Relaxed structures from a DFT study of these cases:
- an O vacancy near the interface of amorphous SiO2 on amorphous InGaZnO4 (model 2)
- an O vacancy with added NH near the interface of amorphous SiO2 on amorphous InGaZnO4 (model 2)

They can include metastable forms and reference structures, such as a clean host or a free molecule. Learned potentials proposed many of the starting structures, and made any amorphous part.

A periodic cell (Ga20HIn20NO149Si35Zn20, charge +2), relaxed in r2SCAN:
246
Lattice="11 0 0 0 11 0 0 0 26.7144" pbc="T T T"
In 8.367 5.74 0.045
In 0.015 9.055 0.093
Zn 9.026 1.19 0.228
O 6.993 1.448 0.179
O 3.543 9.052 0.188
O 7.243 3.938 0.549
Zn 10.74 3.537 0.604
O 6.717 6.892 0.756
Zn 5.888 0.145 0.933
O 6.813 9.473 0.919
Ga 2.572 10.528 1.124
O 9.75 10.595 1.064
Zn 2.665 7.577 1.254
O 9.768 7.897 1.374
Zn 2.361 2.554 1.693
O 3.948 6.238 1.688
O 4.25 0.064 1.814
O 9.56 2.431 1.808
O 1.459 9.199 1.839
O 1.036 4.079 2.015
O 9.09 5.357 2.073
O 1.645 0.855 2.216
Zn 10.711 6.568 2.345
In 8.459 9.24 2.312
Zn 10.562 0.752 2.479
In 7.894 3.442 2.582
In 5.72 6.648 2.584
O 1.497 6.854 2.926
O 3.503 3.299 2.992
In 2.825 5.236 3.173
O 6.618 2.022 3.414
O 7.465 7.638 3.466
Ga 4.596 10.254 3.469
O 6.761 5.068 3.631
O 8.984 10.858 3.56
Ga 1.632 8.602 3.657
O 3.545 8.76 3.716
In 0.059 3.611 3.781
Ga 8.5 5.99 3.82
O 6.407 10.189 3.766
Zn 4.812 2.383 4.013
O 0.136 1.621 4.234
Zn 1.934 0.865 4.321
O 9.147 4.061 4.392
O 4.437 6.238 4.408
O 10.08 6.728 4.417
O 3.889 0.604 4.521
Ga 7.342 0.686 4.479
O 0.899 10.024 4.642
O 1.541 4.657 5.052
Zn 6.913 8.654 5.135
Zn 10.07 0.002 5.191
Ga 5.741 5.135 5.314
Ga 3.729 7.699 5.444
O 1.8 7.785 5.536
O 4.584 3.626 5.605
O 8.673 1.305 5.693
O 5.059 8.992 5.956
O 8.399 9.54 6.043
Ga 2.766 3.635 6.098
In 0.245 6.337 6.121
O 6.646 6.725 6.122
O 6.226 0.952 6.228
O 2.296 1.829 6.186
In 9.037 3.267 6.403
O 7.055 4.223 6.386
In 4.37 0.011 6.521
Ga 1.112 9.468 6.481
O 10.994 10.977 6.927
O 3.969 6.664 7.024
O 9.551 5.317 7.11
Zn 6.131 2.708 7.228
Zn 7.886 0.412 7.347
Ga 7.74 5.798 7.319
O 2.712 9.891 7.262
Ga 0.882 1.511 7.388
O 10.87 3.031 7.41
O 10.882 8.32 7.442
Zn 5.562 7.719 7.5
Ga 9.058 8.828 7.579
O 2.799 4.097 7.868
O 7.999 2.301 8.132
O 1.063 6.087 8.172
Ga 2.957 5.945 8.356
O 8.196 7.401 8.355
O 4.447 0.633 8.568
Zn 10.996 4.507 8.678
Zn 3.374 2.504 8.839
O 8.37 10.127 8.757
O 1.708 1.452 9.033
O 5.373 3.092 8.957
O 5.419 8.764 9.021
O 7.191 5.23 9.055
Ga 0.655 7.821 9.232
In 3.535 9.717 9.185
O 2.562 7.747 9.542
Ga 8.609 2.699 9.823
O 4.129 5.735 9.812
Ga 8.708 6.163 9.825
Ga 5.647 4.668 9.913
O 0.484 9.584 10.014
Zn 9.805 10.579 10.036
O 9.996 1.513 10.072
O 9.508 4.379 10.153
O 10.315 7.076 10.231
In 7.005 8.918 10.315
In 5.321 1.341 10.418
Ga 0.724 1.979 10.482
O 3.711 2.618 10.804
O 1.103 3.797 10.782
O 7.348 2.131 11.081
Ga 3.658 7.075 11.138
O 3.467 10.59 11.056
O 7.856 7.089 11.186
O 6.07 10.605 11.292
O 8.7 9.738 11.5
Ga 2.8 3.921 11.64
O 5.872 4.719 11.732
In 1.542 10.096 11.733
O 5.274 7.872 11.836
Zn 10.723 4.632 11.905
O 0.903 1.09 12.059
O 2.962 5.682 12.248
In 9.634 7.963 12.245
O 2.682 8.264 12.284
In 7.556 0.35 12.503
Zn 6.981 3.405 12.672
H 8.741 5.209 12.78
O 10.766 6.291 12.811
In 6.612 6.424 12.795
In 4.367 9.648 12.768
Zn 1.441 7.059 13.223
O 0.294 9.041 13.301
O 2.654 3.375 13.391
O 6.159 1.88 13.469
N 8.142 4.781 13.486
O 10.435 3.458 13.628
O 8.972 0.701 13.841
O 8.128 7.659 13.79
O 2.422 10.503 13.784
In 1.018 2.047 13.878
O 5.651 10.509 14.13
In 3.433 5.053 14.299
O 5.226 6.234 14.417
Si 1.126 9.852 14.485
Si 9.273 4.071 14.626
Si 5.617 1.018 14.75
O 0.163 0.077 14.976
O 2.156 6.513 15.086
O 4.155 1.51 15.248
Si 9.52 10.984 15.152
Si 8.164 8.109 15.348
O 8.312 3.037 15.418
O 8.978 9.493 15.371
O 4.016 8.255 15.625
O 1.666 2.496 15.714
Si 5.283 7.244 15.724
O 9.96 4.95 15.822
O 6.6 8.139 15.799
O 1.426 8.919 15.754
O 6.616 1.166 16.026
Si 2.513 7.776 16.074
Si 3.179 2.402 16.164
O 3.894 3.972 16.168
O 8.884 7.172 16.422
O 9.204 0.807 16.492
Si 7.997 1.872 16.498
O 5.077 6.227 16.964
Si 9.431 5.82 17.096
Si 4.655 4.746 17.447
O 2.535 7.526 17.649
O 3.158 1.935 17.691
O 5.928 3.9 17.869
O 8.25 5.067 17.904
O 7.98 2.43 18.006
O 10.551 6.212 18.19
O 0.741 0.784 18.442
Si 7.41 3.841 18.529
O 3.63 4.828 18.663
Si 2.015 1.769 18.82
Si 2.572 7.927 19.223
O 1.4 3.19 19.28
O 9.859 9.78 19.302
O 2.988 9.463 19.483
Si 10.849 0.057 19.602
Si 10.853 6.563 19.752
O 1.129 7.544 19.813
O 2.89 1.085 20.003
O 3.652 7.045 20.017
O 7.38 3.872 20.137
Si 3.797 5.455 20.16
O 9.92 1.14 20.397
O 0.125 5.153 20.526
O 9.688 7.431 20.489
Si 2.554 10.607 20.558
Si 1.262 4 20.675
O 5.263 5.241 20.726
Si 9.288 8.995 20.651
O 0.957 10.514 20.668
O 2.658 4.744 21.049
O 7.696 9.054 21.016
Si 6.505 4.464 21.368
Si 9.395 0.596 21.84
O 0.991 2.878 21.812
O 9.819 9.982 21.889
O 7.773 0.546 21.962
O 3.184 10.476 22.015
O 7.366 5.505 22.227
O 5.889 3.274 22.273
Si 7.237 10.019 22.267
O 5.647 9.887 22.366
O 10.048 1.523 22.99
Si 4.393 10.627 23.047
Si 0.472 2.273 23.203
O 4.854 1.13 23.4
O 9.623 4.974 23.411
O 8.865 7.401 23.409
Si 8.272 5.882 23.503
Si 5.308 2.652 23.621
O 7.825 9.714 23.764
O 1.398 1.224 24.056
O 3.96 3.397 24.205
O 0.492 3.487 24.266
O 0.935 6.028 24.305
Si 8.878 8.669 24.413
O 3.896 9.947 24.426
Si 10.784 4.901 24.503
O 6.458 2.816 24.771
O 3.215 7.369 24.843
O 7.528 5.625 24.891
O 10.295 9.227 24.896
Si 2.05 6.392 25.416
Si 4.011 8.674 25.395
O 5.593 8.329 25.477
Si 1.215 1.279 25.672
Si 3.467 3.548 25.73
O 8.188 8.143 25.827
O 2.744 4.976 25.949
O 10.228 4.925 26.057
O 10.796 1.837 26.229
O 2.386 2.377 26.285
O 1.538 10.827 26.311
Si 6.361 2.902 26.383
O 1.296 7.17 26.626
Si 6.755 8.237 26.56
O 4.76 3.188 26.696

A periodic cell (Ga20HIn20NO149Si35Zn20, charge +3, net moment 1 μB), relaxed in r2SCAN:
246
Lattice="11 0 0 0 11 0 0 0 26.7144" pbc="T T T"
O 4.744 3.195 -0.002
In 8.353 5.743 0.028
In 0.031 9.065 0.085
Zn 9.01 1.203 0.211
O 6.981 1.458 0.194
O 3.552 9.075 0.184
Zn 10.732 3.542 0.583
O 7.23 3.952 0.552
O 6.725 6.909 0.763
Zn 5.86 0.145 0.917
O 6.819 9.493 0.903
Ga 2.563 10.538 1.112
O 9.766 10.624 1.072
Zn 2.671 7.589 1.243
O 9.768 7.94 1.383
Zn 2.333 2.574 1.69
O 3.943 6.243 1.696
O 4.228 0.091 1.816
O 9.546 2.444 1.801
O 1.456 9.212 1.833
O 1.014 4.1 2
O 9.08 5.388 2.069
O 1.615 0.87 2.206
Zn 10.701 6.582 2.33
In 8.441 9.256 2.313
Zn 10.541 0.771 2.48
In 7.879 3.463 2.577
In 5.71 6.667 2.582
O 1.472 6.865 2.941
O 3.42 3.295 3.057
In 2.805 5.26 3.169
O 6.597 2.055 3.416
O 7.446 7.664 3.474
Ga 4.571 10.27 3.466
O 8.95 10.881 3.548
O 6.75 5.093 3.639
Ga 1.608 8.618 3.644
O 3.522 8.774 3.721
In 0.041 3.638 3.764
Ga 8.486 6.018 3.816
O 6.384 10.207 3.766
Zn 4.792 2.398 4.009
O 0.102 1.634 4.197
Zn 1.911 0.872 4.314
O 9.13 4.08 4.383
O 4.418 6.25 4.424
O 10.053 6.756 4.43
O 3.864 0.622 4.519
Ga 7.318 0.709 4.464
O 0.877 10.037 4.642
O 1.501 4.673 5.066
Zn 6.885 8.678 5.139
Zn 10.055 0.022 5.181
Ga 5.728 5.159 5.318
Ga 3.699 7.715 5.441
O 1.773 7.801 5.548
O 4.576 3.63 5.627
O 8.65 1.327 5.682
O 5.027 9.009 5.956
Ga 2.739 3.636 6.074
In 0.228 6.351 6.119
O 6.628 6.761 6.149
O 8.359 9.575 6.067
O 6.194 0.966 6.216
O 2.243 1.839 6.189
In 8.996 3.29 6.383
O 7.034 4.259 6.403
In 4.34 0.026 6.508
Ga 1.091 9.478 6.483
O 10.959 10.973 6.939
O 3.924 6.692 7.041
O 9.532 5.334 7.118
Zn 6.07 2.73 7.192
Zn 7.851 0.412 7.312
Ga 7.723 5.835 7.336
O 2.684 9.919 7.268
Ga 0.832 1.517 7.396
O 10.804 3.027 7.426
Zn 5.517 7.737 7.497
O 10.877 8.321 7.472
Ga 9.071 8.861 7.573
O 2.767 4.103 7.846
O 7.926 2.301 8.104
O 1.034 6.1 8.232
Ga 2.929 5.923 8.348
O 8.261 7.424 8.391
O 4.394 0.682 8.559
Zn 10.918 4.525 8.665
Zn 3.319 2.51 8.809
O 8.357 10.152 8.763
O 5.367 3.112 8.96
O 5.402 8.81 9.001
O 1.635 1.5 9.057
O 7.117 5.326 9.069
In 3.52 9.753 9.173
Ga 0.62 7.799 9.273
O 2.538 7.804 9.596
Ga 8.529 2.704 9.784
O 4.078 5.738 9.832
Ga 8.691 6.182 9.847
Ga 5.607 4.684 9.922
O 0.413 9.558 10.034
Zn 9.786 10.618 10.049
O 9.918 1.542 10.099
O 9.417 4.383 10.1
In 7.033 9.002 10.225
In 5.243 1.38 10.425
O 10.354 7.013 10.396
Ga 0.64 2.036 10.496
O 3.673 2.758 10.754
O 0.924 3.842 10.923
O 3.449 10.669 11.044
O 7.284 2.137 11.059
Ga 3.612 7.116 11.112
O 7.848 7.187 11.162
O 6.045 10.632 11.265
O 8.674 9.774 11.529
Ga 2.66 3.978 11.633
O 5.933 4.744 11.747
In 1.526 10.115 11.697
O 5.236 7.909 11.776
O 0.865 1.071 12.015
Zn 10.329 4.474 12.052
In 9.619 7.995 12.243
O 2.913 5.734 12.268
O 2.717 8.357 12.322
In 7.523 0.391 12.488
Zn 7.054 3.419 12.655
In 6.548 6.507 12.662
In 4.413 9.707 12.694
O 10.842 6.26 13.024
O 0.283 9.017 13.247
O 2.774 3.321 13.345
N 8.629 4.374 13.269
Zn 1.604 7.075 13.253
O 6.135 1.939 13.469
O 10.67 3.21 13.805
O 8.222 7.28 13.808
O 2.281 10.645 13.808
O 8.845 0.647 13.934
In 1.301 1.826 13.886
H 10.542 6.082 13.933
O 5.655 10.546 14.092
In 3.503 4.97 14.296
O 5.286 6.173 14.355
Si 1.05 9.828 14.476
Si 5.61 1.051 14.733
Si 9.476 3.832 14.716
O 0.067 10.986 15.046
O 2.211 6.428 15.101
O 4.129 1.475 15.233
O 9.03 9.285 15.181
Si 9.433 10.848 15.172
Si 8.176 7.935 15.311
O 4.035 8.212 15.537
O 8.525 2.909 15.62
Si 5.306 7.211 15.648
O 6.605 8.136 15.642
O 1.735 2.527 15.722
O 10.035 4.991 15.74
O 1.44 8.828 15.662
O 6.561 1.218 16.033
Si 2.554 7.731 16.048
Si 3.233 2.398 16.206
O 4.002 3.938 16.173
O 8.765 7.049 16.498
O 9.03 0.498 16.583
Si 7.987 1.727 16.597
O 5.143 6.22 16.907
Si 9.496 5.746 17.109
Si 4.749 4.744 17.443
O 2.598 7.556 17.625
O 3.212 1.925 17.725
O 6.042 3.937 17.869
O 8.467 4.844 17.944
O 7.934 2.259 18.111
O 10.623 6.245 18.145
O 0.772 0.792 18.434
Si 7.487 3.734 18.582
O 3.699 4.834 18.632
Si 2.044 1.77 18.837
Si 2.627 7.945 19.208
O 1.432 3.2 19.269
O 9.874 9.789 19.284
O 3.04 9.479 19.474
Si 10.876 0.055 19.59
Si 10.902 6.585 19.726
O 1.179 7.561 19.784
O 2.9 1.093 20.034
O 3.704 7.051 19.987
Si 3.845 5.461 20.135
O 7.423 3.823 20.181
O 9.959 1.147 20.385
O 0.163 5.173 20.494
O 9.726 7.442 20.455
Si 9.311 9.002 20.635
O 0.981 10.488 20.642
Si 2.578 10.602 20.562
Si 1.295 4.018 20.663
O 5.312 5.238 20.688
O 2.699 4.758 21.019
O 7.72 9.053 21.007
Si 6.529 4.462 21.377
Si 9.419 0.604 21.825
O 1.015 2.911 21.811
O 7.797 0.551 21.941
O 9.842 9.989 21.874
O 3.192 10.461 22.023
O 7.382 5.526 22.212
Si 7.255 10.027 22.25
O 5.885 3.301 22.293
O 5.664 9.903 22.348
O 10.067 1.539 22.971
Si 4.41 10.632 23.042
Si 0.486 2.294 23.194
O 4.857 1.141 23.389
O 9.626 4.978 23.405
O 8.888 7.411 23.407
Si 8.283 5.898 23.491
Si 5.299 2.661 23.628
O 7.834 9.723 23.752
O 1.406 1.242 24.051
O 3.949 3.398 24.215
O 0.496 3.499 24.268
O 0.933 6.043 24.305
Si 8.884 8.681 24.408
O 3.92 9.96 24.426
Si 10.785 4.913 24.498
O 6.445 2.823 24.785
O 3.21 7.385 24.846
O 7.523 5.638 24.873
O 10.292 9.256 24.902
Si 2.048 6.405 25.416
Si 4.017 8.685 25.393
O 5.595 8.325 25.477
Si 1.206 1.29 25.664
Si 3.456 3.558 25.738
O 8.193 8.145 25.82
O 2.738 4.989 25.954
O 10.22 4.938 26.051
O 10.781 1.841 26.219
O 2.369 2.391 26.296
O 1.531 10.837 26.302
Si 6.344 2.909 26.393
O 1.29 7.181 26.628
Si 6.76 8.247 26.554

A periodic cell (Ga20HIn20NO149Si35Zn20, charge +4), relaxed in r2SCAN:
246
Lattice="11 0 0 0 11 0 0 0 26.7144" pbc="T T T"
O 4.739 3.22 0.017
In 8.374 5.788 0.047
In 0.022 9.078 0.073
Zn 9.016 1.223 0.21
O 6.994 1.5 0.196
O 3.543 9.055 0.192
Zn 10.742 3.561 0.581
O 7.228 3.995 0.558
O 6.715 6.931 0.756
Zn 5.881 0.184 0.911
O 6.809 9.513 0.901
Ga 2.574 10.543 1.105
O 9.749 10.623 1.053
Zn 2.659 7.597 1.257
O 9.762 7.921 1.35
Zn 2.342 2.566 1.688
O 3.937 6.251 1.691
O 4.243 0.087 1.797
O 9.569 2.462 1.812
O 1.456 9.221 1.835
O 1.036 4.106 2.001
O 9.1 5.392 2.068
O 1.633 0.861 2.214
Zn 10.714 6.598 2.322
In 8.443 9.251 2.289
Zn 10.548 0.765 2.468
In 7.887 3.473 2.562
In 5.713 6.668 2.574
O 1.493 6.881 2.919
O 3.434 3.287 3.049
In 2.811 5.249 3.165
O 6.603 2.05 3.38
Ga 4.589 10.266 3.445
O 7.458 7.662 3.457
O 8.992 10.869 3.524
O 6.759 5.095 3.624
In 0.042 3.623 3.748
Ga 1.631 8.631 3.65
O 3.545 8.768 3.704
Ga 8.501 6.024 3.805
O 6.402 10.206 3.753
Zn 4.807 2.392 4
O 0.128 1.631 4.213
Zn 1.93 0.888 4.307
Ga 7.327 0.713 4.433
O 9.14 4.093 4.371
O 4.428 6.245 4.416
O 10.077 6.768 4.407
O 3.876 0.614 4.5
O 0.901 10.042 4.647
O 1.523 4.676 5.049
Zn 6.905 8.68 5.122
Zn 10.06 0.003 5.175
Ga 5.744 5.153 5.3
Ga 3.724 7.709 5.439
O 1.801 7.8 5.535
O 8.658 1.319 5.633
O 4.592 3.629 5.608
O 5.044 9.007 5.949
O 8.401 9.574 6.027
Ga 2.759 3.636 6.065
In 0.26 6.349 6.088
O 6.652 6.772 6.116
O 6.202 0.98 6.194
O 2.273 1.832 6.171
In 9.011 3.275 6.351
O 7.053 4.267 6.386
In 4.357 0.03 6.495
Ga 1.115 9.475 6.481
O 10.965 10.963 6.931
O 3.947 6.684 7.048
O 9.56 5.336 7.081
Zn 6.093 2.746 7.198
Zn 7.846 0.423 7.276
Ga 7.755 5.847 7.289
O 2.702 9.921 7.266
Ga 0.852 1.508 7.372
O 10.841 3.027 7.362
Zn 5.545 7.726 7.482
O 10.911 8.314 7.469
Ga 9.114 8.886 7.541
O 2.803 4.093 7.84
O 7.982 2.299 8.06
O 1.065 6.088 8.22
Ga 2.97 5.899 8.36
O 8.31 7.445 8.351
O 4.434 0.675 8.548
Zn 10.914 4.528 8.576
O 8.365 10.166 8.728
Zn 3.344 2.501 8.807
O 1.661 1.464 9.027
O 5.44 3.118 8.984
O 7.103 5.405 9.021
O 5.407 8.786 8.993
In 3.546 9.759 9.161
Ga 0.625 7.75 9.264
O 2.547 7.785 9.6
Ga 8.569 2.672 9.739
Ga 8.666 6.21 9.801
Ga 5.679 4.677 9.938
O 4.105 5.691 9.886
O 9.98 1.55 10.039
O 9.402 4.395 10.026
Zn 9.783 10.644 10.021
O 0.333 9.472 10.078
In 7.05 9.044 10.17
In 5.303 1.427 10.38
O 10.377 6.912 10.414
Ga 0.693 2.04 10.459
O 3.671 2.709 10.771
O 0.974 3.854 10.872
O 7.364 2.065 11.041
O 3.386 10.644 11.028
Ga 3.59 7.123 11.112
O 7.854 7.23 11.136
O 6.005 10.635 11.234
O 8.661 9.801 11.504
Ga 2.715 3.997 11.589
O 6.244 4.711 11.747
In 1.483 10.088 11.685
Zn 10.426 4.7 11.777
O 5.206 7.919 11.764
O 0.848 1.071 11.99
In 9.62 8.032 12.2
O 2.931 5.745 12.276
O 2.691 8.361 12.342
In 7.472 0.338 12.51
Zn 7.331 3.324 12.625
In 6.526 6.566 12.638
In 4.388 9.721 12.65
O 10.854 6.277 12.997
O 2.718 3.373 13.321
N 9.188 3.954 13.263
Zn 1.609 7.09 13.296
O 0.239 9.034 13.252
O 6.212 2.006 13.519
In 1.439 1.758 13.82
O 8.245 7.252 13.788
O 2.216 10.665 13.826
O 10.361 2.894 13.887
H 10.504 6.032 13.868
O 8.708 0.495 14.032
O 5.598 10.605 14.038
In 3.493 4.982 14.302
O 5.279 6.179 14.335
Si 0.987 9.834 14.498
Si 5.574 1.096 14.716
Si 9.47 3.718 14.979
O 2.203 6.429 15.123
O 0.002 10.964 15.102
O 4.071 1.546 15.159
Si 8.181 7.851 15.322
O 9.078 9.178 15.341
Si 9.379 10.769 15.264
O 4.028 8.22 15.531
O 1.673 2.566 15.649
Si 5.295 7.215 15.634
O 6.61 8.119 15.614
O 1.425 8.819 15.649
O 8.326 2.925 15.734
O 10.14 4.827 15.925
O 6.442 1.16 16.085
Si 2.549 7.744 16.06
Si 3.17 2.434 16.175
O 3.963 3.956 16.182
O 8.679 6.829 16.442
O 8.951 0.483 16.64
Si 7.853 1.658 16.681
O 5.117 6.227 16.89
Si 9.494 5.672 17.216
Si 4.733 4.758 17.449
O 2.585 7.59 17.638
O 3.131 1.931 17.678
O 6.046 3.974 17.863
O 8.524 4.731 18.063
O 7.806 2.177 18.195
O 10.578 6.311 18.2
O 0.719 0.823 18.439
Si 7.443 3.683 18.645
O 3.692 4.844 18.643
Si 1.997 1.794 18.831
Si 2.616 7.975 19.225
O 1.403 3.232 19.267
O 9.848 9.809 19.31
O 3.027 9.508 19.493
Si 10.842 0.082 19.609
Si 10.891 6.624 19.784
O 1.172 7.593 19.812
O 2.878 1.124 20.009
O 3.695 7.071 19.988
Si 3.831 5.482 20.145
O 7.364 3.783 20.234
O 9.924 1.174 20.402
O 0.15 5.199 20.523
O 9.719 7.476 20.519
Si 2.559 10.641 20.567
Si 1.28 4.037 20.673
O 5.298 5.266 20.702
Si 9.29 9.034 20.67
O 0.962 10.526 20.651
O 2.684 4.777 21.024
O 7.698 9.085 21.029
Si 6.484 4.465 21.412
Si 9.392 0.638 21.847
O 1.005 2.921 21.813
O 9.823 10.026 21.9
O 7.77 0.584 21.966
O 3.172 10.526 22.029
O 7.358 5.52 22.236
O 5.817 3.312 22.311
Si 7.225 10.059 22.268
O 5.635 9.928 22.368
O 10.05 1.57 22.989
Si 4.381 10.654 23.065
Si 0.478 2.31 23.201
O 9.622 5.007 23.41
O 8.852 7.435 23.404
O 4.843 1.147 23.458
Si 8.272 5.912 23.495
Si 5.269 2.676 23.661
O 7.812 9.75 23.768
O 1.399 1.256 24.055
O 3.92 3.416 24.239
O 0.492 3.517 24.272
O 0.929 6.06 24.307
Si 8.865 8.704 24.407
O 3.872 9.954 24.43
Si 10.783 4.931 24.503
O 6.431 2.87 24.794
O 7.53 5.659 24.891
O 3.217 7.368 24.855
O 10.288 9.261 24.883
Si 2.039 6.41 25.425
Si 4.006 8.68 25.391
O 5.59 8.351 25.466
Si 1.205 1.298 25.668
Si 3.443 3.572 25.763
O 8.186 8.169 25.823
O 2.709 4.994 25.985
O 10.221 4.956 26.055
O 10.784 1.855 26.226
O 2.369 2.389 26.311
O 1.527 10.841 26.305
Si 6.343 2.95 26.403
Si 6.748 8.271 26.55
O 1.284 7.201 26.63

A periodic cell (Ga20HIn20NO149Si35Zn20, charge +2), relaxed in r2SCAN:
246
Lattice="11 0 0 0 11 0 0 0 26.7144" pbc="T T T"
O 4.735 3.206 0.012
In 8.381 5.778 0.046
In 0.011 9.069 0.064
Zn 9.014 1.205 0.214
O 6.983 1.483 0.189
O 3.548 9.067 0.174
Zn 10.738 3.545 0.584
O 7.222 3.981 0.552
O 6.715 6.921 0.739
Zn 5.88 0.167 0.925
O 6.81 9.501 0.893
O 9.746 10.602 1.02
Ga 2.562 10.54 1.1
Zn 2.67 7.591 1.241
O 9.758 7.891 1.326
Zn 2.345 2.564 1.701
O 3.95 6.246 1.678
O 4.235 0.087 1.793
O 9.558 2.448 1.79
O 1.452 9.21 1.818
O 1.029 4.103 1.998
O 9.093 5.375 2.058
O 1.628 0.861 2.187
Zn 10.722 6.586 2.309
In 8.469 9.253 2.269
Zn 10.559 0.758 2.447
In 7.894 3.467 2.561
In 5.717 6.676 2.566
O 1.492 6.867 2.931
O 3.456 3.3 3.034
In 2.82 5.254 3.155
O 6.612 2.045 3.378
O 7.461 7.666 3.439
Ga 4.583 10.272 3.444
O 8.971 10.866 3.519
O 6.758 5.097 3.616
Ga 1.637 8.625 3.629
O 3.55 8.766 3.688
O 6.391 10.21 3.742
In 0.053 3.621 3.758
Ga 8.501 6.024 3.79
Zn 4.817 2.395 3.997
O 0.136 1.639 4.217
Zn 1.931 0.877 4.279
Ga 7.346 0.7 4.423
O 9.144 4.098 4.363
O 4.428 6.255 4.407
O 10.071 6.779 4.39
O 3.88 0.622 4.493
O 0.914 10.043 4.622
O 1.534 4.673 5.043
Zn 6.899 8.691 5.101
Zn 10.072 0.05 5.153
Ga 5.741 5.162 5.291
Ga 3.731 7.72 5.433
O 1.812 7.813 5.528
O 8.647 1.338 5.638
O 4.599 3.639 5.598
O 5.038 9.025 5.94
O 8.372 9.592 6.021
Ga 2.769 3.63 6.059
In 0.271 6.367 6.051
O 6.645 6.779 6.098
O 6.194 0.989 6.208
O 2.311 1.823 6.181
In 9.003 3.28 6.348
O 7.052 4.274 6.378
In 4.342 0.055 6.5
Ga 1.119 9.5 6.457
O 10.976 10.982 6.915
O 3.969 6.699 7.043
O 9.554 5.356 7.051
Zn 6.101 2.75 7.196
Zn 7.849 0.453 7.285
O 10.862 3.043 7.304
Ga 7.746 5.855 7.273
O 2.702 9.923 7.272
Ga 0.87 1.52 7.357
O 10.898 8.343 7.433
Zn 5.558 7.761 7.476
Ga 9.096 8.901 7.521
O 2.815 4.094 7.829
O 7.996 2.33 8.096
O 1.086 6.12 8.145
Ga 2.97 5.903 8.334
O 8.266 7.466 8.321
Zn 10.921 4.559 8.488
O 4.437 0.677 8.565
O 8.386 10.186 8.723
Zn 3.348 2.505 8.819
O 1.66 1.483 9.017
O 5.431 3.13 8.968
O 7.097 5.397 9.013
O 5.433 8.826 8.985
Ga 0.649 7.819 9.202
In 3.548 9.768 9.177
O 2.545 7.807 9.598
Ga 8.596 2.74 9.773
Ga 8.649 6.236 9.771
Ga 5.631 4.706 9.904
O 4.057 5.708 9.87
O 9.983 1.577 10.036
O 9.458 4.447 9.995
Zn 9.829 10.658 9.992
O 0.398 9.526 10.051
In 7.069 9.068 10.183
O 10.385 6.931 10.253
In 5.348 1.439 10.38
Ga 0.697 2.079 10.451
O 1.116 3.895 10.729
O 3.715 2.676 10.782
O 7.395 2.186 11.112
Ga 3.533 7.133 11.146
O 7.859 7.229 11.136
O 3.401 10.623 11.053
O 6.068 10.677 11.25
Zn 10.851 5.189 11.387
O 8.71 9.814 11.48
Ga 2.795 3.98 11.604
O 6.037 4.764 11.726
O 5.174 7.926 11.747
In 1.48 10.123 11.737
O 0.88 1.122 11.972
O 2.892 5.741 12.273
In 9.599 8.036 12.28
O 2.645 8.355 12.401
In 7.573 0.407 12.487
In 6.495 6.574 12.644
Zn 7.111 3.45 12.716
In 4.382 9.707 12.67
O 10.727 6.344 12.86
O 2.761 3.37 13.341
Zn 1.419 7.09 13.317
O 0.214 9.113 13.298
H 8.965 5.241 13.368
O 6.249 1.909 13.524
N 8.486 4.402 13.71
O 8.122 7.385 13.793
In 1.308 1.871 13.857
O 10.523 2.97 13.918
O 2.154 10.766 13.865
O 8.606 0.196 14.145
O 5.546 10.531 14.098
In 3.446 5.029 14.309
O 5.255 6.221 14.362
Si 0.968 9.899 14.547
Si 5.593 1.024 14.739
Si 9.499 3.654 14.934
O 2.176 6.47 15.116
O 4.116 1.547 15.167
O 10.95 10.95 15.225
Si 8.165 7.777 15.387
Si 9.357 10.607 15.4
O 9.192 8.998 15.544
O 4.033 8.24 15.579
O 1.722 2.573 15.711
Si 5.297 7.234 15.677
O 6.618 8.127 15.739
O 1.452 8.876 15.677
O 8.495 2.698 15.751
O 10.178 4.669 16.012
O 6.449 1.114 16.11
Si 2.542 7.766 16.056
Si 3.227 2.433 16.174
O 3.998 3.966 16.177
O 8.576 6.61 16.394
Si 7.878 1.554 16.716
O 8.868 0.285 16.775
O 5.11 6.235 16.927
Si 9.498 5.553 17.201
Si 4.762 4.75 17.447
O 2.562 7.562 17.634
O 3.195 1.925 17.686
O 6.082 3.971 17.849
O 7.778 2.11 18.221
O 8.579 4.649 18.154
O 10.535 6.318 18.17
O 0.753 0.806 18.427
Si 7.451 3.624 18.657
O 3.729 4.807 18.656
Si 2.034 1.783 18.807
Si 2.599 7.953 19.209
O 1.428 3.214 19.252
O 9.877 9.792 19.299
O 3.017 9.486 19.477
Si 10.862 0.073 19.589
Si 10.871 6.606 19.744
O 1.156 7.574 19.801
O 2.9 1.107 19.999
O 3.682 7.056 19.979
Si 3.837 5.47 20.144
O 7.319 3.723 20.247
O 9.938 1.164 20.378
O 0.147 5.178 20.482
O 9.716 7.461 20.508
Si 2.569 10.626 20.55
Si 1.282 4.025 20.649
O 0.972 10.528 20.648
O 5.296 5.281 20.734
Si 9.303 9.023 20.654
O 2.68 4.77 21.017
O 7.709 9.085 21.008
Si 6.474 4.445 21.419
Si 9.404 0.631 21.824
O 1.007 2.911 21.792
O 7.782 0.58 21.943
O 9.832 10.02 21.883
O 3.189 10.499 22.007
O 7.369 5.48 22.243
O 5.787 3.301 22.315
Si 7.244 10.054 22.253
O 5.653 9.925 22.352
O 10.057 1.566 22.965
Si 4.391 10.635 23.049
Si 0.485 2.305 23.185
O 4.835 1.13 23.45
O 9.637 5.003 23.4
O 8.84 7.422 23.384
Si 8.277 5.895 23.504
Si 5.255 2.66 23.665
O 7.832 9.749 23.748
O 1.401 1.248 24.04
O 3.906 3.397 24.239
O 0.507 3.513 24.252
O 0.943 6.05 24.297
Si 8.876 8.688 24.39
O 3.875 9.93 24.403
Si 10.793 4.923 24.496
O 6.42 2.85 24.792
O 7.545 5.64 24.897
O 3.227 7.355 24.851
O 10.304 9.227 24.86
Si 2.046 6.402 25.423
Si 4.011 8.673 25.387
O 5.596 8.346 25.453
Si 1.2 1.288 25.657
Si 3.436 3.558 25.766
O 8.187 8.172 25.805
O 10.236 4.942 26.047
O 2.714 4.985 25.981
O 10.777 1.849 26.199
O 2.361 2.381 26.301
O 1.528 10.832 26.284
Si 6.34 2.934 26.404
Si 6.754 8.263 26.539
O 1.289 7.19 26.622
